Relaxed surfaces of HfTi2Nb4Mo (R-3m)

Miller indices refer to the conventional cell with roughly a = 4.6 Å, c = 22.7 Å. A slab's termination, or an adsorbate's site, needn't be the most stable one. Unless it was free, the lattice is the bulk crystal's, which may come from another functional.

A (11-20) slab (5 Hf, 5 Mo, 20 Nb and 10 Ti atoms), relaxed in PBEsol:
40
Lattice="7.9539 0 0 2.6513 7.578 0 0 0 24.1844" pbc="T T F"
Hf 0 0 7.45
Nb 5.269 1.164 7.534
Nb 5.336 6.414 7.534
Nb 2.668 1.752 7.581
Nb 7.938 5.826 7.581
Ti 7.909 3.02 7.699
Mo 5.303 3.789 7.701
Ti 2.696 4.558 7.699
Nb 1.333 1.041 9.744
Nb 9.272 6.537 9.744
Hf 3.977 0 9.781
Nb 6.638 1.854 9.772
Ti 3.977 2.922 9.814
Mo 1.326 3.789 9.777
Ti 6.628 4.656 9.814
Nb 3.967 5.724 9.772
Hf 0 0 12.092
Nb 5.303 1.164 12.092
Nb 2.636 1.776 12.092
Ti 7.947 2.996 12.092
Mo 5.303 3.789 12.092
Ti 2.658 4.582 12.092
Nb 7.969 5.802 12.092
Nb 5.302 6.414 12.092
Hf 3.977 0 14.404
Nb 1.333 1.041 14.44
Nb 6.638 1.854 14.413
Ti 3.977 2.922 14.37
Mo 1.326 3.789 14.407
Ti 6.628 4.656 14.37
Nb 3.967 5.724 14.413
Nb 9.272 6.537 14.44
Ti 7.909 3.02 16.486
Mo 5.303 3.789 16.484
Ti 2.696 4.558 16.486
Nb 2.668 1.752 16.603
Nb 7.938 5.826 16.603
Hf 0 0 16.734
Nb 5.269 1.164 16.65
Nb 5.336 6.414 16.65

A (01-18) slab (5 Hf, 5 Mo, 20 Nb and 10 Ti atoms), relaxed in PBEsol:
40
Lattice="4.5922 0 0 0 13.0344 0 0 0 24.544" pbc="T T F"
Hf 2.296 9.979 7.586
Nb 2.296 0.132 7.703
Ti 0 4.861 7.68
Nb 0 8.239 7.677
Ti 0 1.831 7.837
Nb 2.296 6.747 7.82
Nb 0 11.757 7.836
Mo 2.296 3.352 7.867
Ti 2.296 1.699 9.87
Nb 2.296 4.968 9.859
Nb 0 9.916 9.858
Mo 0 0.16 9.962
Nb 0 3.426 9.991
Hf 0 6.67 9.969
Nb 2.296 8.429 10.049
Ti 2.296 11.619 10.009
Nb 0 1.684 12.119
Nb 2.296 6.666 12.218
Ti 0 11.478 12.156
Nb 2.296 0.171 12.326
Hf 2.296 3.418 12.272
Mo 2.296 9.936 12.272
Nb 0 5.153 12.425
Ti 0 8.394 12.388
Ti 2.296 8.252 14.535
Nb 2.296 11.442 14.495
Hf 0 0.167 14.575
Nb 0 3.411 14.553
Mo 0 6.677 14.582
Nb 2.296 1.869 14.685
Ti 2.296 5.138 14.674
Nb 0 9.956 14.686
Nb 2.296 0.09 16.724
Mo 2.296 3.485 16.677
Ti 0 5.006 16.707
Nb 0 8.114 16.708
Nb 2.296 6.705 16.841
Ti 0 1.976 16.864
Nb 0 11.632 16.867
Hf 2.296 9.892 16.958

A (0001) slab (2 Hf, 2 Mo, 8 Nb and 4 Ti atoms), relaxed in PBEsol with the first 6 atoms held:
16
Lattice="4.5922 0 0 -2.2961 3.977 0 0 0 29.0271" pbc="T T F"
Ti 0 2.651 12.103
Nb 0 0 13.252
Nb 2.296 1.326 13.949
Hf 0 2.651 15.078
Nb 0 0 16.207
Nb 2.296 1.326 16.904
Hf 0 0 7.635
Nb 2.296 1.326 8.678
Nb 0 2.651 9.319
Ti 0 0 10.453
Mo 2.296 1.326 11.263
Ti 0 2.651 17.984
Mo 0 0 18.829
Ti 2.296 1.326 19.727
Nb 0 2.651 20.673
Nb 0 0 21.26

A (10-17) slab (10 Hf, 10 Mo, 40 Nb and 20 Ti atoms), relaxed in PBEsol:
80
Lattice="9.1844 0 0 -2.2961 11.9806 0 0 0 27.5775" pbc="T T F"
Mo 0.003 7.155 7.959
Nb 2.272 11.679 8.096
Nb 6.907 11.669 8.092
Nb 2.228 4.821 8.366
Nb 6.961 4.809 8.364
Hf 4.59 2.615 8.65
Hf 0.002 2.595 8.652
Ti -0.002 9.739 8.664
Ti 4.589 9.85 8.747
Ti 2.203 7.657 9.044
Ti 6.98 7.658 9.039
Nb 2.293 0.517 9.309
Nb 6.889 0.522 9.295
Nb 4.594 5.316 9.55
Nb -0.001 5.382 9.713
Mo 2.309 10.273 10.065
Mo 6.873 10.271 10.064
Nb 2.297 3.065 10.38
Nb 6.887 3.065 10.385
Nb 4.589 8.007 10.639
Nb -0.003 8.025 10.751
Ti -0.003 0.876 10.943
Ti 4.594 0.877 10.947
Hf 2.346 5.789 11.273
Hf 6.836 5.795 11.267
Ti 4.591 10.798 11.539
Ti -0.001 10.829 11.569
Nb 4.593 3.574 11.846
Nb 0.002 3.58 11.88
Nb 2.305 8.576 12.115
Nb 6.878 8.578 12.108
Mo 2.29 1.385 12.483
Mo 6.894 1.372 12.498
Nb -0.002 6.126 12.997
Nb 4.592 6.102 12.989
Nb 2.291 11.132 13.223
Nb 6.891 11.131 13.223
Ti 2.292 3.911 13.61
Ti 6.892 3.921 13.6
Hf 0 8.918 13.791
Hf 4.592 8.882 13.786
Ti -0.004 1.899 13.977
Ti 4.596 1.909 13.968
Nb 2.301 6.668 14.354
Nb 6.885 6.669 14.355
Nb 0 11.699 14.589
Nb 4.595 11.675 14.581
Mo -0.006 4.448 15.08
Mo 4.598 4.435 15.095
Nb 2.287 9.224 15.462
Nb 6.899 9.223 15.47
Nb 2.295 2.246 15.732
Nb 6.886 2.24 15.697
Ti 0.002 7.003 16.038
Ti 4.593 6.971 16.008
Hf 0.053 0.025 16.311
Hf 4.543 0.031 16.305
Ti 2.294 4.943 16.631
Ti 6.891 4.944 16.634
Nb 4.595 9.776 16.827
Nb 0.003 9.794 16.938
Nb 0.001 2.755 17.193
Nb 4.591 2.755 17.197
Mo 2.284 7.527 17.513
Mo 6.903 7.529 17.513
Nb 6.889 0.438 17.864
Nb 2.295 0.504 18.027
Nb 0 5.298 18.282
Nb 4.595 5.303 18.269
Ti 2.389 10.143 18.534
Ti 6.797 10.143 18.538
Ti 0.004 7.951 18.83
Hf 2.299 3.205 18.928
Hf 6.887 3.225 18.925
Ti 4.594 8.061 18.913
Nb -0.073 1.011 19.214
Nb 4.66 0.999 19.212
Nb 2.32 6.121 19.481
Nb 6.869 6.132 19.485
Mo 4.59 10.646 19.619

A (01-15) slab (8 Hf, 8 Mo, 32 Nb and 16 Ti atoms), relaxed in PBEsol:
64
Lattice="9.1844 0 0 2.2961 10.0677 0 0 0 26.9738" pbc="T T F"
Mo 9.184 8.341 7.957
Ti 6.967 7.049 8.195
Ti 2.239 7.051 8.202
Nb 4.591 5.298 8.348
Nb 9.199 5.48 8.326
Nb 2.292 4.045 8.785
Nb 6.889 4.06 8.788
Hf 4.577 2.277 8.919
Hf 9.198 2.259 8.912
Nb 2.298 0.546 9.309
Nb 6.883 0.553 9.353
Nb 2.244 9.242 9.82
Nb 6.938 9.233 9.816
Ti 4.587 7.444 10.069
Ti 9.188 7.441 10.221
Mo 2.315 5.966 10.547
Mo 6.873 5.962 10.536
Ti 4.589 4.424 10.93
Ti 9.189 4.423 10.915
Nb 2.293 2.714 11.132
Nb 6.892 2.713 11.135
Nb 4.566 1.327 11.687
Nb 9.21 1.336 11.672
Hf 4.591 9.653 11.967
Hf 9.185 9.7 12.05
Nb 2.31 7.974 12.297
Nb 6.877 7.973 12.267
Nb 4.584 6.525 12.788
Nb 9.191 6.502 12.816
Ti 2.295 4.79 13.024
Ti 6.888 4.786 13.006
Mo 4.601 3.32 13.5
Mo 9.175 3.319 13.474
Ti 2.297 1.848 13.95
Ti 6.889 1.853 13.967
Nb 4.586 0.136 14.157
Nb 9.192 0.113 14.186
Nb 4.578 8.732 14.677
Nb 9.195 8.734 14.707
Hf 6.888 7.007 14.924
Hf 2.297 7.054 15.007
Nb 4.566 5.302 15.302
Nb 9.211 5.311 15.287
Nb 2.299 3.924 15.842
Nb 6.884 3.926 15.839
Ti 9.187 2.215 16.044
Ti 4.588 2.216 16.059
Mo 2.277 0.672 16.426
Mo 6.903 0.676 16.437
Ti 6.884 9.265 16.753
Ti 2.302 9.262 16.904
Nb 4.644 7.464 17.154
Nb 9.134 7.473 17.158
Nb 6.893 6.086 17.621
Nb 2.294 6.093 17.665
Hf 4.578 4.379 18.061
Hf 9.199 4.362 18.055
Nb 2.3 2.594 18.189
Nb 6.888 2.579 18.186
Nb 4.577 1.158 18.648
Nb 9.186 1.341 18.626
Ti 4.649 9.656 18.772
Ti 9.106 9.657 18.779
Mo 6.889 8.366 19.017

A (11-23) slab (10 Hf, 10 Mo, 40 Nb and 20 Ti atoms), relaxed in PBEsol:
80
Lattice="8.0284 0 0 2.6267 15.6895 0 0 0 25.9872" pbc="T T F"
Hf 2.636 15.618 7.719
Nb 1.776 2.364 7.934
Nb 3.027 10.206 8.009
Nb 2.612 4.865 8.186
Nb 3.943 12.716 8.202
Ti 4.095 7.385 8.596
Ti 5.387 15.223 8.556
Mo 4.011 1.978 8.792
Mo 5.304 9.843 8.789
Ti 5.131 4.487 8.977
Ti 6.452 12.317 9.033
Nb 6.718 6.934 9.182
Nb 8.091 14.758 9.247
Nb 6.543 1.536 9.408
Nb 7.785 9.348 9.351
Hf 8.093 4.025 9.554
Hf 9.367 11.82 9.582
Nb 1.473 6.45 9.919
Nb 2.761 14.269 10.041
Nb 1.327 1.138 10.22
Nb 2.638 8.975 10.243
Ti 2.774 3.55 10.609
Ti 4.066 11.381 10.616
Mo 4.013 6.022 10.782
Mo 5.338 13.871 10.817
Ti 3.951 0.662 11.102
Ti 5.277 8.51 11.09
Nb 5.441 3.099 11.34
Nb 6.746 10.93 11.357
Nb 6.607 5.603 11.502
Nb 7.887 13.44 11.555
Hf 8.038 8.026 11.843
Hf 6.71 0.191 11.944
Nb 8.193 2.666 12.167
Nb 9.483 10.505 12.185
Nb 1.268 5.146 12.394
Nb 2.575 12.972 12.442
Ti 2.814 7.579 12.752
Ti 4.134 15.434 12.798
Mo 2.701 2.236 12.994
Mo 4.014 10.081 12.994
Ti 3.895 4.727 13.189
Ti 5.214 12.582 13.235
Nb 5.453 7.19 13.545
Nb 6.76 15.016 13.593
Nb 5.237 1.806 13.82
Nb 6.574 9.657 13.802
Hf 6.72 4.281 14.043
Hf 8.019 12.135 14.144
Nb 8.169 6.721 14.432
Nb 9.45 14.559 14.486
Nb 7.989 1.374 14.647
Nb 9.311 9.232 14.63
Ti 1.45 3.81 14.886
Ti 2.751 11.652 14.897
Mo 2.69 6.291 15.17
Mo 4.015 14.139 15.205
Ti 2.628 0.922 15.379
Ti 3.962 8.78 15.372
Nb 5.39 11.186 15.744
Nb 4.075 3.334 15.767
Nb 5.267 5.892 15.946
Nb 6.556 13.711 16.068
Hf 5.337 0.447 16.434
Hf 6.69 8.341 16.405
Nb 6.887 2.936 16.579
Nb 8.272 10.814 16.637
Nb 7.966 5.403 16.74
Nb 9.339 13.228 16.806
Ti 1.576 7.844 16.954
Ti 2.897 15.675 17.01
Mo 1.39 2.495 17.195
Mo 2.724 10.318 17.198
Ti 2.641 4.939 17.431
Ti 3.933 12.777 17.391
Nb 4.085 7.446 17.786
Nb 5.417 15.297 17.802
Nb 5.001 9.955 17.978
Nb 3.626 2.108 18.053
Hf 5.392 4.543 18.269
